Relaxed structures from a DFT study of interstitial Si at the Si core of the basal 90° Shockley partial in SiC (P63mc)

They can include metastable forms and reference structures, such as a clean host or a free molecule. Learned potentials proposed many of the starting structures, and made any amorphous part.

The defect in the dipole's cell (C448Si449, charge -1, net moment 1 μB), relaxed in r2SCAN:
897
Lattice="19.5527 -20.1928 -1.5565 17.7566 20.1928 1.5522 0 0 12.3107" pbc="T T T"
Si 8.971 -2.386 -0.184
C 8.886 -5.503 -0.063
C 17.602 -17.957 -0.02
Si 19.386 -17.339 -0.012
C 19.467 -15.446 -0.013
Si 15.96 -14.775 -0.019
Si 21.252 -14.826 -0.012
C 15.982 -12.888 -0.015
C 21.288 -12.924 -0.013
Si 14.214 -12.261 -0.016
Si 19.517 -12.287 -0.012
Si 24.854 -12.318 -0.018
C 14.207 -10.389 -0.015
C 19.52 -10.396 -0.011
C 24.862 -10.41 -0.012
Si 12.429 -9.784 -0.017
Si 17.742 -9.763 -0.011
Si 23.079 -9.768 -0.009
Si 28.431 -9.768 -0.011
C 12.409 -7.91 -0.02
C 17.715 -7.871 -0.009
C 23.063 -7.862 -0.004
C 28.437 -7.843 -0.003
Si 8.88 -7.352 -0.037
Si 14.168 -7.279 -0.012
Si 19.484 -7.244 -0.006
Si 24.844 -7.224 -0.002
Si 30.227 -7.201 -0.009
C 14.125 -5.402 -0.007
C 19.427 -5.354 -0.001
C 24.804 -5.325 0.002
C 30.247 -5.287 -0.006
Si 10.64 -4.886 -0.019
Si 5.405 -4.813 -0.021
Si 15.869 -4.747 -0.002
Si 21.192 -4.714 0
Si 26.591 -4.679 0
Si 32.062 -4.658 -0.002
C 10.65 -3.055 -0.007
C 5.49 -2.927 -0.019
C 15.768 -2.856 0.007
C 21.075 -2.819 0.002
C 26.509 -2.782 0.018
C 32.122 -2.761 -0.006
Si 13.985 -2.253 0.007
Si 3.789 -2.24 0.01
Si 19.26 -2.202 0.005
Si 24.65 -2.145 0.02
Si 30.259 -1.966 0.023
C 13.782 -0.366 0.032
C 19.049 -0.316 0.01
C 24.326 -0.26 -0.012
C 36.03 -0.299 -0.01
C 4.06 -0.348 0.07
Si 5.935 0.241 0.122
Si 11.99 0.229 0.074
C 28.607 -0.29 0.775
Si 9.406 0.204 1.203
C 8.07 -3.028 1.363
Si 30.084 0.499 1.375
C 8.971 2.093 1.415
C 20.246 -17.98 1.53
C 22.128 -15.469 1.529
C 16.818 -15.424 1.521
Si 23.925 -14.856 1.522
Si 18.594 -14.806 1.524
C 13.332 -12.866 1.521
C 18.629 -12.91 1.525
C 23.956 -12.947 1.523
Si 16.863 -12.274 1.525
Si 22.18 -12.303 1.526
C 11.55 -10.402 1.522
C 16.861 -10.392 1.527
C 22.187 -10.406 1.529
C 27.538 -10.42 1.527
Si 9.772 -9.804 1.519
Si 15.085 -9.77 1.526
Si 20.405 -9.767 1.53
Si 25.756 -9.77 1.529
C 9.762 -7.939 1.509
C 15.06 -7.888 1.526
C 20.382 -7.868 1.533
C 25.75 -7.856 1.536
Si 11.527 -7.322 1.524
Si 16.82 -7.255 1.531
Si 22.157 -7.239 1.536
Si 27.537 -7.206 1.541
C 6.254 -5.456 1.515
C 11.505 -5.461 1.53
C 16.766 -5.37 1.536
C 22.104 -5.344 1.54
Si 8.026 -4.877 1.457
Si 13.237 -4.785 1.531
Si 18.52 -4.728 1.538
Si 23.881 -4.703 1.543
C 2.889 -2.872 1.541
C 13.164 -2.894 1.545
C 18.405 -2.835 1.544
C 23.765 -2.803 1.548
Si 6.371 -2.359 1.526
Si 11.393 -2.31 1.528
Si 16.605 -2.217 1.548
Si 21.934 -2.187 1.545
Si 33.097 -2.162 1.515
C 1.355 -0.317 1.549
C 21.697 -0.301 1.542
C 33.408 -0.268 1.506
Si 19.896 0.324 1.547
Si 35.19 0.341 1.529
Si 25.075 0.47 1.533
C 3.363 2.192 1.55
C 19.728 2.217 1.548
C 30.128 2.375 1.52
Si 5.188 2.793 1.544
Si 10.754 2.756 1.518
Si 21.477 2.857 1.547
Si 31.899 2.937 1.518
C 5.255 4.693 1.536
C 10.69 4.658 1.533
C 16.068 4.712 1.546
C 21.4 4.744 1.546
C 31.948 4.817 1.53
Si 7.06 5.303 1.51
Si 12.471 5.316 1.543
Si 17.839 5.355 1.546
Si 23.153 5.396 1.546
Si 28.433 5.468 1.536
C 7.079 7.223 1.529
C 12.445 7.225 1.544
C 17.797 7.25 1.545
C 23.119 7.278 1.543
C 28.426 7.333 1.537
Si 10.655 7.852 1.541
Si 16.012 7.871 1.546
Si 21.343 7.884 1.543
Si 26.652 7.92 1.54
C 10.657 9.768 1.546
C 16.005 9.766 1.546
C 21.328 9.763 1.542
C 26.643 9.781 1.534
Si 14.226 10.406 1.548
Si 19.557 10.395 1.544
Si 24.866 10.384 1.537
C 19.569 12.286 1.546
C 24.863 12.252 1.534
Si 16.035 12.934 1.55
Si 21.344 12.898 1.542
C 21.387 14.779 1.543
C 27.524 -5.293 1.558
Si 29.366 -4.668 1.555
C 29.373 -2.786 1.576
Si 27.462 -2.363 1.616
C 11.154 -0.421 1.595
C 16.387 -0.331 1.565
Si 3.158 0.301 1.567
Si 14.568 0.285 1.588
C 14.382 2.178 1.554
C 24.948 2.333 1.55
Si 16.154 2.822 1.55
Si 26.708 2.923 1.568
C 26.683 4.811 1.552
C 14.247 12.312 1.552
C 16.091 14.826 1.552
Si 17.886 15.451 1.551
C 18.005 17.346 1.555
Si 16.253 17.998 1.552
C 6.747 -0.525 1.758
Si 27.186 -0.232 1.85
C 8.278 -0.528 2.472
Si 8.806 -2.358 2.906
Si 8.879 -7.338 3.043
C 8.875 -5.478 3.019
Si 10.614 -4.83 3.05
C 30.774 -0.215 2.971
Si 32.558 0.372 3.027
Si 7.945 2.716 2.973
C 7.958 4.638 3.028
C 17.586 -17.96 3.057
Si 19.375 -17.341 3.064
C 19.461 -15.448 3.064
Si 15.959 -14.776 3.061
Si 21.247 -14.826 3.065
C 15.982 -12.89 3.063
C 21.285 -12.925 3.065
Si 14.212 -12.27 3.064
Si 19.514 -12.29 3.066
Si 24.856 -12.321 3.061
C 14.208 -10.397 3.064
C 19.518 -10.398 3.068
C 24.863 -10.413 3.068
Si 12.432 -9.789 3.06
Si 17.741 -9.765 3.067
Si 23.077 -9.773 3.07
Si 28.431 -9.77 3.069
C 12.416 -7.921 3.058
C 17.714 -7.873 3.07
C 23.057 -7.871 3.075
C 28.437 -7.848 3.08
Si 14.17 -7.28 3.063
Si 19.482 -7.245 3.073
Si 24.836 -7.236 3.076
Si 30.229 -7.213 3.085
C 14.128 -5.403 3.066
C 19.425 -5.356 3.078
C 24.788 -5.348 3.085
C 30.252 -5.305 3.099
Si 5.406 -4.819 3.064
Si 15.869 -4.745 3.075
Si 21.19 -4.717 3.08
Si 26.573 -4.715 3.131
Si 32.071 -4.685 3.077
C 5.495 -2.942 3.073
C 10.573 -2.935 3.058
C 15.765 -2.852 3.084
C 21.07 -2.823 3.084
C 32.149 -2.784 3.075
Si 3.784 -2.249 3.08
Si 13.976 -2.246 3.089
Si 19.257 -2.202 3.083
Si 24.636 -2.169 3.092
Si 30.353 -2.097 3.06
C 3.978 -0.352 3.109
C 13.696 -0.365 3.144
C 19.042 -0.317 3.081
C 24.32 -0.275 3.083
C 36.024 -0.3 3.077
Si 5.769 0.238 3.146
Si 0.517 0.321 3.093
Si 17.244 0.311 3.091
Si 22.518 0.34 3.089
C 6.075 2.128 3.067
C 11.663 2.119 3.089
C 17.069 2.204 3.086
C 22.359 2.237 3.088
C 32.724 2.271 3.059
Si 2.497 2.828 3.091
Si 13.454 2.783 3.093
Si 18.826 2.841 3.084
Si 24.088 2.91 3.096
Si 34.499 2.876 3.066
Si 29.312 3.021 3.076
C 13.378 4.681 3.084
C 18.741 4.729 3.083
C 24.038 4.787 3.09
C 29.316 4.873 3.071
Si 9.762 5.277 3.068
Si 15.158 5.336 3.086
Si 20.503 5.37 3.082
Si 25.794 5.43 3.084
Si 31.085 5.453 3.07
C 9.76 7.204 3.078
C 15.122 7.239 3.085
C 20.462 7.26 3.081
C 25.772 7.304 3.077
Si 7.979 7.856 3.072
Si 13.333 7.862 3.085
Si 18.683 7.878 3.083
Si 23.997 7.899 3.079
Si 29.313 7.926 3.075
C 13.331 9.767 3.087
C 18.67 9.765 3.083
C 23.983 9.768 3.076
Si 11.551 10.42 3.086
Si 16.896 10.401 3.085
Si 22.21 10.388 3.08
C 11.564 12.341 3.091
C 16.915 12.298 3.087
C 22.214 12.269 3.08
Si 18.696 12.919 3.085
Si 23.987 12.868 3.072
Si 13.359 12.96 3.089
C 18.75 14.807 3.087
C 13.401 14.859 3.091
Si 20.535 15.427 3.084
Si 15.211 15.474 3.089
C 15.321 17.371 3.089
Si 18.911 17.979 3.094
C 26.465 -2.856 3.181
Si 11.819 0.22 3.19
C 27.568 2.42 3.174
Si 27.853 0.635 3.742
Si 8.341 0.212 4.294
C 8.056 -3.007 4.496
Si 30.001 0.548 4.487
C 8.8 2.079 4.504
C 20.24 -17.979 4.602
C 22.126 -15.468 4.602
C 16.813 -15.43 4.6
Si 23.924 -14.855 4.597
Si 18.59 -14.809 4.604
C 13.324 -12.883 4.6
C 18.626 -12.912 4.605
C 23.955 -12.946 4.6
Si 16.86 -12.278 4.604
Si 22.179 -12.303 4.605
C 11.55 -10.403 4.598
C 16.86 -10.394 4.606
C 22.187 -10.405 4.609
C 27.538 -10.421 4.605
Si 9.772 -9.805 4.592
Si 15.084 -9.77 4.603
Si 20.406 -9.766 4.608
Si 25.757 -9.768 4.609
C 9.763 -7.941 4.581
C 15.058 -7.886 4.604
C 20.383 -7.867 4.612
C 25.753 -7.852 4.616
Si 11.525 -7.319 4.587
Si 16.819 -7.254 4.608
Si 22.158 -7.236 4.614
Si 27.544 -7.209 4.628
C 6.254 -5.462 4.596
C 11.503 -5.455 4.582
C 16.764 -5.37 4.613
C 22.105 -5.341 4.621
Si 8.017 -4.868 4.556
Si 13.244 -4.795 4.605
Si 18.519 -4.728 4.617
Si 23.881 -4.694 4.626
Si 29.325 -4.614 4.619
C 2.891 -2.867 4.621
C 13.178 -2.916 4.617
C 18.403 -2.835 4.622
C 23.765 -2.793 4.639
C 29.311 -2.627 4.621
Si 11.412 -2.363 4.628
Si 6.375 -2.3 4.609
Si 16.606 -2.216 4.623
Si 21.925 -2.183 4.628
Si 33.11 -2.168 4.6
C 1.369 -0.318 4.64
C 16.4 -0.33 4.63
C 21.656 -0.302 4.613
C 33.359 -0.274 4.587
Si 14.593 0.287 4.644
Si 19.873 0.324 4.62
Si 35.162 0.34 4.606
Si 25.072 0.377 4.65
C 3.377 2.186 4.633
C 14.397 2.18 4.627
C 19.716 2.218 4.623
C 24.958 2.285 4.637
C 30.162 2.401 4.607
Si 10.685 2.684 4.601
Si 5.208 2.778 4.628
Si 16.161 2.825 4.625
Si 21.462 2.861 4.62
Si 31.909 2.947 4.606
C 10.658 4.617 4.613
C 5.262 4.682 4.616
C 16.072 4.714 4.623
C 21.394 4.748 4.62
C 31.951 4.82 4.609
C 26.659 4.855 4.642
Si 7.067 5.289 4.59
Si 12.454 5.295 4.62
Si 17.841 5.356 4.622
Si 23.144 5.411 4.618
Si 28.43 5.456 4.618
C 7.082 7.214 4.607
C 12.437 7.214 4.621
C 17.799 7.251 4.622
C 23.115 7.288 4.616
C 28.427 7.325 4.616
Si 10.654 7.852 4.618
Si 16.014 7.872 4.622
Si 21.34 7.888 4.619
Si 26.651 7.916 4.615
C 10.658 9.767 4.623
C 16.005 9.766 4.623
C 21.325 9.766 4.619
C 26.642 9.778 4.609
Si 14.227 10.408 4.624
Si 19.555 10.396 4.622
Si 24.867 10.385 4.613
C 14.247 12.314 4.626
C 19.568 12.286 4.623
C 24.864 12.256 4.61
Si 16.035 12.934 4.625
Si 21.343 12.897 4.62
C 16.09 14.828 4.627
C 21.386 14.778 4.621
Si 17.886 15.452 4.626
C 18.003 17.349 4.632
Si 16.249 17.998 4.626
C 27.532 -5.298 4.651
Si 27.337 -2.092 4.686
C 6.597 -0.405 4.687
Si 3.186 0.295 4.666
Si 26.667 3 4.672
C 11.024 -0.534 4.839
C 26.808 -0.254 4.935
C 9.482 -0.555 5.515
Si 8.972 -2.386 5.971
C 17.594 -17.962 6.133
Si 19.381 -17.343 6.142
C 19.464 -15.449 6.141
Si 15.946 -14.79 6.139
Si 21.25 -14.827 6.143
C 15.974 -12.899 6.14
C 21.286 -12.926 6.144
Si 14.208 -12.27 6.138
Si 19.515 -12.289 6.143
Si 24.854 -12.318 6.139
C 14.205 -10.395 6.139
C 19.519 -10.398 6.146
C 24.863 -10.41 6.147
Si 12.429 -9.784 6.136
Si 17.741 -9.764 6.144
Si 23.081 -9.765 6.147
Si 28.433 -9.773 6.147
C 12.409 -7.91 6.134
C 17.715 -7.872 6.147
Si 8.88 -7.352 6.118
Si 14.168 -7.278 6.143
Si 30.231 -7.21 6.146
C 8.886 -5.503 6.092
C 14.125 -5.402 6.148
C 30.255 -5.293 6.144
Si 10.641 -4.885 6.137
Si 5.405 -4.813 6.133
Si 32.075 -4.686 6.148
C 10.65 -3.055 6.148
C 5.49 -2.928 6.136
C 32.159 -2.783 6.14
Si 30.369 -2.104 6.132
C 36.012 -0.301 6.142
C 30.681 -0.214 6.075
Si 32.514 0.374 6.116
C 11.691 2.121 6.145
C 32.716 2.263 6.143
Si 7.957 2.72 6.092
C 7.962 4.641 6.127
Si 9.762 5.28 6.147
Si 7.979 7.856 6.15
C 23.068 -7.856 6.152
C 28.443 -7.854 6.158
Si 19.483 -7.244 6.15
Si 24.851 -7.214 6.155
C 19.424 -5.355 6.156
C 24.816 -5.307 6.165
Si 15.869 -4.746 6.153
Si 21.188 -4.714 6.159
Si 26.608 -4.644 6.196
C 15.769 -2.855 6.163
C 21.063 -2.819 6.165
Si 13.985 -2.252 6.163
Si 3.79 -2.24 6.165
Si 19.252 -2.2 6.164
Si 24.623 -2.13 6.193
C 13.783 -0.365 6.188
C 4.063 -0.348 6.224
C 19.034 -0.314 6.168
C 24.203 -0.266 6.154
Si 11.99 0.229 6.229
Si 0.503 0.322 6.163
Si 17.231 0.311 6.175
Si 22.465 0.346 6.157
C 6.106 2.137 6.183
C 17.064 2.204 6.168
C 22.336 2.244 6.158
C 27.505 2.355 6.217
Si 2.492 2.83 6.165
Si 13.466 2.795 6.157
Si 18.823 2.84 6.165
Si 24.056 2.937 6.154
Si 34.493 2.87 6.15
Si 29.272 2.952 6.159
C 13.384 4.687 6.159
C 18.74 4.729 6.162
C 24.024 4.808 6.153
C 29.293 4.828 6.155
Si 15.162 5.339 6.16
Si 20.501 5.371 6.16
Si 31.067 5.428 6.15
Si 25.776 5.463 6.166
C 9.761 7.205 6.156
C 15.125 7.24 6.161
C 20.462 7.261 6.159
C 25.764 7.326 6.157
Si 13.335 7.86 6.159
Si 18.683 7.878 6.161
Si 23.99 7.907 6.156
Si 29.311 7.927 6.152
C 13.333 9.764 6.162
C 18.67 9.765 6.161
C 23.979 9.774 6.153
Si 11.554 10.411 6.164
Si 16.896 10.401 6.162
Si 22.208 10.391 6.157
C 11.571 12.325 6.171
C 16.915 12.299 6.164
C 22.213 12.27 6.157
Si 18.695 12.92 6.162
Si 23.987 12.866 6.151
Si 13.363 12.953 6.167
C 18.75 14.809 6.164
C 13.409 14.852 6.169
Si 20.535 15.43 6.163
Si 15.216 15.471 6.166
C 15.325 17.369 6.165
Si 18.912 17.98 6.173
C 26.542 -2.721 6.261
Si 5.936 0.24 6.277
Si 27.12 0.538 6.58
Si 9.406 0.204 7.359
C 8.07 -3.028 7.518
Si 8.026 -4.877 7.612
Si 25.042 0.537 7.617
C 8.971 2.093 7.57
C 20.249 -17.98 7.681
C 22.129 -15.469 7.682
C 16.818 -15.426 7.675
Si 23.926 -14.856 7.677
Si 18.593 -14.807 7.678
C 13.328 -12.87 7.677
C 18.628 -12.91 7.68
C 23.956 -12.946 7.679
Si 16.861 -12.276 7.677
Si 22.181 -12.3 7.682
C 11.549 -10.399 7.675
C 16.86 -10.393 7.68
C 22.189 -10.401 7.685
C 27.538 -10.421 7.683
Si 9.771 -9.802 7.675
Si 15.084 -9.77 7.678
Si 20.407 -9.764 7.684
Si 25.759 -9.764 7.685
C 9.762 -7.938 7.665
C 15.059 -7.888 7.68
C 20.385 -7.865 7.688
C 25.758 -7.845 7.692
Si 11.526 -7.321 7.679
Si 16.819 -7.254 7.685
Si 22.161 -7.232 7.691
Si 27.548 -7.2 7.697
C 6.253 -5.456 7.67
C 11.505 -5.461 7.685
C 16.765 -5.369 7.692
C 22.107 -5.338 7.697
C 27.553 -5.285 7.709
Si 13.237 -4.784 7.687
Si 18.518 -4.727 7.695
Si 23.882 -4.686 7.702
Si 29.381 -4.658 7.699
C 2.889 -2.873 7.695
C 13.164 -2.894 7.701
C 18.401 -2.834 7.703
C 23.754 -2.792 7.711
C 29.451 -2.762 7.698
Si 6.371 -2.36 7.681
Si 11.393 -2.31 7.684
Si 16.603 -2.216 7.706
Si 21.922 -2.179 7.704
Si 33.109 -2.169 7.686
Si 27.648 -2.114 7.747
C 1.357 -0.318 7.697
C 16.386 -0.33 7.725
C 21.661 -0.297 7.706
C 33.364 -0.276 7.653
Si 3.16 0.3 7.718
Si 14.567 0.285 7.745
Si 19.877 0.326 7.709
Si 35.169 0.339 7.676
Si 29.948 0.408 7.671
C 3.363 2.191 7.703
C 14.382 2.178 7.71
C 19.718 2.22 7.704
C 30.1 2.299 7.683
C 24.894 2.4 7.705
Si 5.188 2.793 7.699
Si 10.755 2.756 7.673
Si 16.154 2.822 7.707
Si 21.464 2.864 7.702
Si 31.87 2.902 7.682
Si 26.643 3.026 7.727
C 5.255 4.692 7.691
C 10.691 4.658 7.689
C 16.069 4.712 7.702
C 21.393 4.75 7.701
C 31.929 4.789 7.689
C 26.658 4.875 7.705
Si 7.06 5.303 7.665
Si 12.472 5.315 7.698
Si 17.84 5.355 7.702
Si 23.143 5.408 7.701
Si 28.427 5.469 7.689
C 7.079 7.222 7.685
C 12.446 7.224 7.7
C 17.798 7.25 7.7
C 23.115 7.287 7.697
C 28.425 7.335 7.688
Si 10.657 7.85 7.697
Si 16.013 7.871 7.701
Si 21.34 7.888 7.698
Si 26.649 7.927 7.693
C 10.659 9.765 7.703
C 16.005 9.765 7.702
C 21.325 9.766 7.697
C 26.642 9.786 7.688
Si 14.227 10.405 7.703
Si 19.555 10.397 7.699
Si 24.864 10.386 7.692
C 14.248 12.311 7.706
C 19.568 12.287 7.701
C 24.862 12.253 7.689
Si 16.035 12.933 7.704
Si 21.343 12.899 7.697
C 16.09 14.827 7.706
C 21.386 14.78 7.698
Si 17.886 15.451 7.705
C 18.001 17.347 7.709
Si 16.249 17.997 7.704
C 11.155 -0.42 7.75
C 28.197 -0.27 7.794
C 6.748 -0.525 7.913
C 8.278 -0.529 8.627
Si 8.806 -2.358 9.062
Si 7.945 2.716 9.128
C 17.603 -17.956 9.208
Si 19.385 -17.338 9.217
C 19.466 -15.444 9.217
Si 15.965 -14.767 9.215
Si 21.25 -14.824 9.219
C 15.985 -12.883 9.218
C 21.286 -12.923 9.219
Si 14.214 -12.265 9.215
Si 19.516 -12.287 9.219
Si 24.856 -12.318 9.216
C 14.208 -10.393 9.217
C 19.519 -10.396 9.222
C 24.865 -10.409 9.223
Si 12.432 -9.788 9.215
Si 17.741 -9.764 9.22
Si 23.082 -9.763 9.224
Si 28.433 -9.768 9.223
C 12.415 -7.92 9.213
C 17.715 -7.872 9.224
C 23.07 -7.854 9.229
C 28.442 -7.847 9.233
Si 8.879 -7.338 9.199
Si 14.17 -7.28 9.218
Si 19.483 -7.243 9.227
Si 24.854 -7.209 9.231
Si 30.231 -7.204 9.239
C 8.875 -5.478 9.175
C 14.127 -5.403 9.222
C 19.425 -5.354 9.233
C 24.822 -5.302 9.234
Si 5.406 -4.819 9.22
Si 10.614 -4.83 9.205
Si 15.868 -4.745 9.23
Si 21.19 -4.713 9.236
Si 32.081 -4.688 9.238
Si 26.615 -4.632 9.231
C 5.495 -2.942 9.228
C 10.573 -2.935 9.213
C 15.764 -2.852 9.241
C 21.067 -2.82 9.243
C 32.177 -2.793 9.239
C 26.556 -2.704 9.223
Si 3.784 -2.249 9.235
Si 13.975 -2.246 9.246
Si 19.256 -2.201 9.242
Si 24.665 -2.123 9.215
Si 30.402 -2.101 9.245
C 19.042 -0.316 9.248
C 36.035 -0.301 9.212
C 24.341 -0.24 9.188
C 30.803 -0.237 9.183
Si 0.523 0.32 9.238
Si 22.529 0.354 9.222
Si 32.571 0.368 9.21
C 6.075 2.128 9.222
C 11.664 2.119 9.245
C 17.07 2.204 9.245
C 22.347 2.246 9.243
C 32.729 2.266 9.216
C 27.515 2.425 9.246
Si 2.498 2.828 9.244
Si 13.454 2.783 9.249
Si 18.826 2.842 9.243
Si 34.502 2.875 9.223
Si 29.288 2.995 9.216
C 7.958 4.638 9.183
C 13.379 4.681 9.24
C 18.742 4.73 9.241
C 24.027 4.812 9.25
C 29.304 4.863 9.219
Si 9.762 5.277 9.223
Si 15.159 5.336 9.242
Si 20.503 5.372 9.241
Si 31.075 5.446 9.227
Si 25.778 5.467 9.241
C 9.76 7.203 9.234
C 15.123 7.239 9.24
C 20.463 7.262 9.239
C 25.765 7.33 9.233
Si 7.979 7.856 9.228
Si 13.334 7.861 9.241
Si 18.683 7.878 9.239
Si 23.99 7.909 9.236
Si 29.312 7.931 9.227
C 13.332 9.767 9.242
C 18.67 9.765 9.239
C 23.979 9.775 9.233
Si 11.552 10.419 9.242
Si 16.896 10.401 9.24
Si 22.207 10.392 9.235
C 11.567 12.342 9.248
C 16.915 12.299 9.242
C 22.213 12.272 9.235
Si 18.695 12.919 9.241
Si 23.986 12.869 9.228
Si 13.362 12.956 9.245
C 18.75 14.808 9.242
C 13.407 14.855 9.246
Si 20.535 15.427 9.24
Si 15.216 15.472 9.246
C 15.325 17.37 9.244
Si 18.91 17.979 9.248
C 30.257 -5.288 9.251
C 3.978 -0.352 9.263
C 13.695 -0.365 9.301
Si 5.769 0.238 9.3
Si 11.819 0.22 9.346
Si 17.244 0.311 9.254
Si 24.064 2.94 9.254
Si 27.85 0.604 9.376
Si 8.34 0.212 10.449
Si 16.76 -17.305 10.749
Si 9.772 -9.804 10.75
C 9.763 -7.941 10.737
Si 11.525 -7.319 10.743
C 11.503 -5.455 10.738
Si 8.017 -4.868 10.711
C 8.056 -3.007 10.652
C 33.441 -0.275 10.72
C 26.849 -0.229 10.679
Si 35.204 0.341 10.749
Si 25.124 0.407 10.745
Si 30.017 0.603 10.675
C 8.799 2.079 10.659
C 30.176 2.454 10.744
Si 7.067 5.29 10.745
C 20.246 -17.977 10.758
C 22.128 -15.466 10.757
C 16.828 -15.415 10.753
Si 23.925 -14.854 10.752
Si 18.6 -14.801 10.758
C 13.333 -12.862 10.756
C 18.632 -12.906 10.759
C 23.956 -12.945 10.754
Si 16.865 -12.272 10.758
Si 22.181 -12.3 10.758
C 11.55 -10.401 10.755
C 16.861 -10.389 10.76
C 22.188 -10.402 10.761
C 27.538 -10.419 10.759
Si 15.085 -9.767 10.757
Si 20.407 -9.764 10.762
Si 25.759 -9.764 10.762
C 15.059 -7.885 10.759
C 20.386 -7.864 10.765
C 25.756 -7.845 10.768
Si 16.82 -7.254 10.763
Si 22.163 -7.231 10.768
Si 27.545 -7.194 10.768
C 6.254 -5.462 10.752
C 16.765 -5.37 10.768
C 22.113 -5.335 10.771
C 27.534 -5.274 10.773
Si 13.243 -4.796 10.761
Si 18.519 -4.728 10.772
Si 23.891 -4.682 10.772
Si 29.334 -4.591 10.781
C 2.892 -2.867 10.776
C 13.178 -2.916 10.773
C 18.403 -2.835 10.779
C 23.791 -2.777 10.77
C 29.317 -2.608 10.767
Si 11.412 -2.363 10.784
Si 6.375 -2.3 10.764
Si 16.606 -2.217 10.78
Si 21.944 -2.181 10.774
Si 33.114 -2.161 10.78
Si 27.382 -2.065 10.805
C 6.596 -0.405 10.843
C 1.37 -0.318 10.792
C 16.4 -0.331 10.788
C 21.702 -0.298 10.77
Si 3.186 0.296 10.82
Si 14.593 0.287 10.802
Si 19.896 0.325 10.78
C 3.377 2.186 10.788
C 14.398 2.181 10.783
C 19.723 2.218 10.783
C 24.963 2.302 10.775
Si 10.685 2.684 10.757
Si 5.208 2.779 10.783
Si 16.162 2.825 10.783
Si 21.469 2.861 10.783
Si 26.661 3.033 10.769
Si 31.925 2.965 10.755
C 10.658 4.617 10.769
C 5.262 4.683 10.771
C 16.073 4.714 10.78
C 21.397 4.748 10.781
C 31.96 4.836 10.764
C 26.662 4.878 10.772
Si 12.454 5.296 10.775
Si 17.842 5.356 10.779
Si 23.146 5.413 10.784
Si 28.433 5.474 10.763
C 7.082 7.215 10.763
C 12.437 7.214 10.777
C 17.799 7.251 10.778
C 23.116 7.29 10.778
C 28.428 7.338 10.766
Si 10.654 7.852 10.774
Si 16.014 7.872 10.778
Si 21.34 7.889 10.778
Si 26.65 7.921 10.773
C 10.658 9.768 10.779
C 16.005 9.767 10.779
C 21.325 9.767 10.775
C 26.641 9.781 10.767
Si 14.227 10.408 10.781
Si 19.555 10.396 10.778
Si 24.866 10.387 10.77
C 14.247 12.315 10.785
C 19.568 12.286 10.779
C 24.864 12.257 10.766
Si 16.035 12.934 10.782
Si 21.342 12.898 10.776
C 16.091 14.827 10.784
C 21.385 14.778 10.777
Si 17.887 15.452 10.783
C 18.004 17.348 10.787
Si 16.252 17.997 10.786
C 11.023 -0.534 10.994
C 9.482 -0.555 11.67
Si 27.92 0.678 11.846
C 30.918 -0.154 12.17
Si 32.638 0.396 12.245
Si 7.956 2.72 12.247
Si 0.511 0.323 12.32
Si 17.238 0.31 12.33
Si 22.532 0.345 12.31
C 6.105 2.137 12.339
C 11.69 2.121 12.3
C 17.068 2.203 12.324
C 22.363 2.24 12.318
C 32.753 2.292 12.29
C 27.551 2.435 12.273
Si 2.495 2.832 12.32
Si 13.466 2.795 12.313
Si 18.827 2.839 12.322
Si 24.09 2.917 12.315
Si 29.313 3.034 12.29
C 7.962 4.641 12.283
C 13.383 4.688 12.315
C 18.742 4.728 12.319
C 24.04 4.792 12.315
C 29.313 4.885 12.304
Si 9.762 5.281 12.303
Si 15.161 5.339 12.316
Si 20.503 5.369 12.319
Si 25.795 5.439 12.327
Si 31.086 5.458 12.303
C 9.761 7.207 12.311
C 15.124 7.24 12.316
C 20.463 7.26 12.316
C 25.772 7.311 12.317
Si 7.979 7.857 12.305
Si 13.334 7.861 12.315
Si 18.683 7.878 12.317
Si 23.996 7.901 12.316
Si 29.313 7.929 12.308
C 13.332 9.766 12.318
C 18.67 9.765 12.317
C 23.982 9.77 12.31
Si 11.553 10.416 12.32
Si 16.896 10.401 12.318
Si 22.21 10.389 12.313
C 11.57 12.332 12.326
C 16.915 12.299 12.32
C 22.214 12.269 12.313
Si 18.696 12.919 12.319
Si 23.988 12.866 12.307
Si 13.362 12.958 12.327
C 18.75 14.809 12.321
C 13.408 14.856 12.332
Si 20.535 15.429 12.319
Si 15.216 15.472 12.326
C 15.331 17.367 12.327
Si 18.912 17.98 12.329
